Relaxed crystal structures

MgSiTe3 (R-3), relaxed in r2SCAN+rVV10:
{"group": "R-3", "cell": {"a": 6.83, "c": 22.098}, "sites": [["Mg", "6c", 0, 0, 0.3336], ["Si", "6c", 0, 0, 0.0528], ["Te", "18f", 0.3491, 0.0003, 0.0882]]}

Mg3Si2Te6 (R-3), relaxed in r2SCAN+rVV10:
{"group": "R-3", "cell": {"a": 7.095, "c": 21.73}, "sites": [["Mg", "6c", 0, 0, 0.3326], ["Mg", "3b", 0, 0, 0.5], ["Si", "6c", 0, 0, 0.0537], ["Te", "18f", 0.3414, 0.0007, 0.0844]]}

Li4MgTe3 (R-3m), relaxed in r2SCAN+rVV10:
{"group": "R-3m", "cell": {"a": 4.449, "c": 32.599}, "sites": [["Mg", "3a", 0, 0, 0], ["Te", "3b", 0, 0, 0.5], ["Te", "6c", 0, 0, 0.2833], ["Li", "6c", 0, 0, 0.1968], ["Li", "6c", 0, 0, 0.4142]]}

Ca2MgTe3 (P-3m1), relaxed in r2SCAN+rVV10:
{"group": "P-3m1", "cell": {"a": 4.386, "c": 10.773}, "sites": [["Mg", "1a", 0, 0, 0], ["Ca", "2d", "1/3", "2/3", 0.673], ["Te", "2d", "1/3", "2/3", 0.151], ["Te", "1b", 0, 0, 0.5]]}

NaLiMgTe2 (P3m1), relaxed in r2SCAN+rVV10:
{"group": "P3m1", "cell": {"a": 4.592, "c": 7.574}, "sites": [["Na", "1a", 0, 0, 0.04], ["Li", "1c", "2/3", "1/3", 0.3624], ["Mg", "1b", "1/3", "2/3", 0.6289], ["Te", "1b", "1/3", "2/3", 0.2667], ["Te", "1c", "2/3", "1/3", 0.76]]}

Ca2MgTe3 (R-3m), relaxed in r2SCAN+rVV10:
{"group": "R-3m", "cell": {"a": 4.356, "c": 32.793}, "sites": [["Mg", "3a", 0, 0, 0], ["Ca", "6c", 0, 0, 0.1096], ["Te", "6c", 0, 0, 0.2829], ["Te", "3b", 0, 0, 0.5]]}

Ca2MgTe3 (P2/m), relaxed in r2SCAN+rVV10:
{"group": "P2/m", "cell": {"a": 7.816, "b": 4.473, "c": 11.522, "beta": 105.65}, "sites": [["Mg", "2m", 0.8302, 0, 0.072], ["Ca", "2m", 0.6007, 0, 0.3353], ["Ca", "2n", 0.101, 0.5, 0.3344], ["Te", "2m", 0.2026, 0, 0.1723], ["Te", "2n", 0.7008, 0.5, 0.1676], ["Te", "1c", 0, 0, 0.5], ["Te", "1h", 0.5, 0.5, 0.5]]}
